Relaxed surfaces of ZnO (Cmmm)

Miller indices refer to the conventional cell with roughly a = 4.4 Å, b = 57.8 Å, c = 3.4 Å. A slab's termination, or an adsorbate's site, needn't be the most stable one. Unless it was free, the lattice is the bulk crystal's, which may come from another functional.

A (100) slab (95 O and 95 Zn atoms), relaxed in r2SCAN:
190
Lattice="3.3425 0 0 0 57.5734 0 0 0 22.7917" pbc="T T F"
O 1.671 7.39 6.894
Zn 1.671 9.346 6.94
O 0 10.41 6.887
Zn 0 12.363 6.941
O 1.671 13.424 6.889
Zn 1.671 15.376 6.942
O 0 16.437 6.889
Zn 0 18.389 6.94
O 1.671 19.453 6.888
Zn 1.671 21.407 6.945
O 0 22.478 6.899
O 1.671 25.52 6.946
O 1.671 32.054 6.946
O 0 35.096 6.899
Zn 1.671 36.166 6.945
O 1.671 38.121 6.888
Zn 0 39.184 6.94
O 0 41.137 6.889
Zn 1.671 42.197 6.942
O 1.671 44.149 6.889
Zn 0 45.21 6.941
O 0 47.163 6.887
Zn 1.671 48.227 6.94
O 1.671 50.183 6.894
O 0 4.36 6.966
Zn 0 6.322 6.965
Zn 0 24.432 6.996
Zn 0 33.141 6.996
Zn 0 51.252 6.965
O 0 53.214 6.966
Zn 1.671 3.274 7.063
O 0 28.787 7.13
Zn 1.671 54.3 7.063
Zn 0 0 7.194
O 1.671 1.335 7.22
Zn 1.671 27.425 7.232
Zn 1.671 30.149 7.232
O 1.671 56.238 7.22
Zn 1.671 7.405 9.137
O 1.671 9.383 9.145
Zn 0 10.403 9.13
O 0 12.384 9.147
Zn 1.671 13.406 9.133
O 1.671 15.388 9.148
Zn 0 16.411 9.134
O 0 18.392 9.146
Zn 1.671 19.413 9.132
O 1.671 21.394 9.148
Zn 0 22.415 9.137
Zn 0 35.159 9.137
O 1.671 36.18 9.148
Zn 1.671 38.16 9.132
O 0 39.182 9.146
Zn 0 41.163 9.134
O 1.671 42.186 9.148
Zn 1.671 44.167 9.133
O 0 45.19 9.147
Zn 0 47.17 9.13
O 1.671 48.19 9.145
Zn 1.671 50.168 9.137
O 1.671 3.368 9.24
Zn 0 4.405 9.184
O 0 6.386 9.155
O 0 24.396 9.167
Zn 1.671 25.439 9.215
Zn 1.671 32.135 9.215
O 0 33.177 9.167
O 0 51.187 9.155
Zn 0 53.168 9.184
O 1.671 54.206 9.24
O 0 0 9.319
Zn 1.671 1.373 9.277
O 1.671 27.42 9.286
Zn 0 28.787 9.282
O 1.671 30.153 9.286
Zn 1.671 56.201 9.277
Zn 0 0 11.396
O 1.671 1.386 11.396
Zn 1.671 3.357 11.396
O 0 4.445 11.396
Zn 0 6.389 11.396
O 1.671 7.437 11.396
Zn 1.671 9.382 11.396
O 0 10.429 11.396
Zn 0 12.376 11.396
O 1.671 13.428 11.396
Zn 1.671 15.377 11.396
O 0 16.429 11.396
Zn 0 18.377 11.396
O 1.671 19.426 11.396
Zn 1.671 21.371 11.396
O 0 22.42 11.396
Zn 0 24.361 11.396
O 1.671 25.433 11.396
Zn 1.671 27.403 11.396
O 0 28.787 11.396
Zn 1.671 30.171 11.396
O 1.671 32.141 11.396
Zn 0 33.212 11.396
O 0 35.154 11.396
Zn 1.671 36.203 11.396
O 1.671 38.148 11.396
Zn 0 39.197 11.396
O 0 41.145 11.396
Zn 1.671 42.197 11.396
O 1.671 44.146 11.396
Zn 0 45.197 11.396
O 0 47.144 11.396
Zn 1.671 48.192 11.396
O 1.671 50.136 11.396
Zn 0 51.185 11.396
O 0 53.128 11.396
Zn 1.671 54.217 11.396
O 1.671 56.187 11.396
O 0 0 13.472
Zn 1.671 1.373 13.515
O 1.671 27.42 13.506
Zn 0 28.787 13.509
O 1.671 30.153 13.506
Zn 1.671 56.201 13.515
O 1.671 3.368 13.552
Zn 0 4.405 13.608
O 0 6.386 13.637
O 1.671 9.383 13.647
O 0 12.384 13.644
O 1.671 15.388 13.643
O 0 18.392 13.646
O 1.671 21.394 13.644
O 0 24.396 13.625
Zn 1.671 25.439 13.576
Zn 1.671 32.135 13.576
O 0 33.177 13.625
O 1.671 36.18 13.644
O 0 39.182 13.646
O 1.671 42.186 13.643
O 0 45.19 13.644
O 1.671 48.19 13.647
O 0 51.187 13.637
Zn 0 53.168 13.608
O 1.671 54.206 13.552
Zn 1.671 7.405 13.655
Zn 0 10.403 13.661
Zn 1.671 13.406 13.658
Zn 0 16.411 13.658
Zn 1.671 19.413 13.66
Zn 0 22.415 13.655
Zn 0 35.159 13.655
Zn 1.671 38.16 13.66
Zn 0 41.163 13.658
Zn 1.671 44.167 13.658
Zn 0 47.17 13.661
Zn 1.671 50.168 13.655
Zn 0 0 15.598
O 1.671 1.335 15.572
Zn 1.671 27.425 15.56
Zn 1.671 30.149 15.56
O 1.671 56.238 15.572
Zn 1.671 3.274 15.728
O 0 28.787 15.662
Zn 1.671 54.3 15.728
O 0 4.36 15.826
Zn 0 6.322 15.826
Zn 1.671 15.376 15.85
Zn 1.671 21.407 15.847
Zn 0 24.432 15.795
O 1.671 25.52 15.846
O 1.671 32.054 15.846
Zn 0 33.141 15.795
Zn 1.671 36.166 15.847
Zn 1.671 42.197 15.85
Zn 0 51.252 15.826
O 0 53.214 15.826
O 1.671 7.39 15.898
Zn 1.671 9.346 15.851
O 0 10.41 15.905
Zn 0 12.363 15.851
O 1.671 13.424 15.903
O 0 16.437 15.902
Zn 0 18.389 15.852
O 1.671 19.453 15.904
O 0 22.478 15.893
O 0 35.096 15.893
O 1.671 38.121 15.904
Zn 0 39.184 15.852
O 0 41.137 15.902
O 1.671 44.149 15.903
Zn 0 45.21 15.851
O 0 47.163 15.905
Zn 1.671 48.227 15.851
O 1.671 50.183 15.898

A (110) slab (57 O and 57 Zn atoms), relaxed in r2SCAN with the first 42 atoms held:
114
Lattice="3.3425 0 0 0 28.8717 0 0 0 27.0273" pbc="T T F"
Zn 0 13.002 11.232
O 1.671 14.05 11.151
O 0 11.036 11.383
Zn 1.671 9.988 11.463
O 1.671 8.023 11.614
Zn 0 6.973 11.695
O 0 5.011 11.846
Zn 1.671 3.942 11.928
O 1.671 2.001 12.077
Zn 0 0.678 12.179
O 1.671 28.227 12.281
Zn 1.671 26.286 12.43
O 0 25.217 12.512
O 1.671 22.205 12.744
Zn 0 23.255 12.663
Zn 1.671 20.24 12.895
O 0 19.192 12.975
Zn 0 17.227 13.126
O 1.671 16.179 13.207
O 0 13.166 13.439
Zn 1.671 14.213 13.358
Zn 0 11.2 13.59
O 1.671 10.152 13.67
Zn 1.671 8.187 13.821
O 0 7.137 13.902
O 1.671 4.116 14.134
Zn 0 5.176 14.053
Zn 1.671 2.18 14.283
O 0 0.848 14.385
Zn 1.671 28.388 14.488
O 1.671 26.452 14.637
Zn 0 25.392 14.718
Zn 1.671 22.381 14.95
O 0 23.43 14.869
O 1.671 20.416 15.101
Zn 0 19.368 15.181
O 0 17.402 15.332
Zn 1.671 16.354 15.413
Zn 0 13.341 15.645
O 1.671 14.389 15.564
O 0 11.376 15.796
Zn 1.671 10.328 15.876
Zn 1.671 9.414 6.92
O 0 10.215 6.917
O 1.671 7.457 7.153
Zn 0 6.509 7.287
O 0 4.557 7.434
Zn 1.671 3.532 7.573
Zn 0 0.321 7.921
O 1.671 1.623 7.872
O 0 24.847 8.081
Zn 1.671 25.936 8.058
O 1.671 27.856 8.058
Zn 0 22.902 8.24
O 1.671 21.842 8.276
O 0 18.842 8.506
Zn 1.671 19.888 8.464
O 1.671 15.854 8.743
Zn 0 16.874 8.678
Zn 0 10.869 8.844
Zn 1.671 13.844 8.916
O 0 12.881 9.008
Zn 1.671 7.886 9.339
O 1.671 9.844 9.309
O 0 6.811 9.512
Zn 0 4.849 9.61
O 1.671 3.808 9.791
Zn 1.671 1.844 9.901
O 0 0.485 10.09
Zn 1.671 28.021 10.094
Zn 0 25.02 10.269
O 1.671 26.046 10.289
Zn 1.671 22.018 10.483
O 0 23.049 10.46
Zn 0 19.007 10.706
O 1.671 20.055 10.686
Zn 1.671 15.993 10.903
O 0 17.055 10.938
Zn 0 7.325 16.084
O 1.671 8.377 16.105
Zn 1.671 4.325 16.279
O 0 5.372 16.311
O 1.671 2.366 16.436
Zn 0 1.022 16.503
O 1.671 28.552 16.638
Zn 1.671 26.596 16.788
O 0 25.567 16.962
Zn 0 23.605 17.074
O 1.671 22.566 17.186
Zn 1.671 20.607 17.296
O 0 19.543 17.411
Zn 0 17.585 17.55
Zn 1.671 14.522 17.668
O 1.671 16.478 17.71
Zn 0 11.43 17.999
Zn 1.671 8.464 18.243
O 1.671 10.477 18.17
O 0 13.494 18.173
O 0 7.464 18.423
Zn 1.671 2.536 18.461
Zn 0 5.499 18.454
O 1.671 4.446 18.626
O 0 1.19 18.685
Zn 1.671 28.71 18.666
Zn 0 25.785 19.107
O 1.671 26.844 19.117
O 0 23.837 19.346
Zn 1.671 22.812 19.355
Zn 0 19.865 19.576
O 1.671 20.856 19.568
O 0 17.908 19.805
Zn 1.671 16.967 19.89
Zn 0 14.377 19.995
O 1.671 15.063 20.408
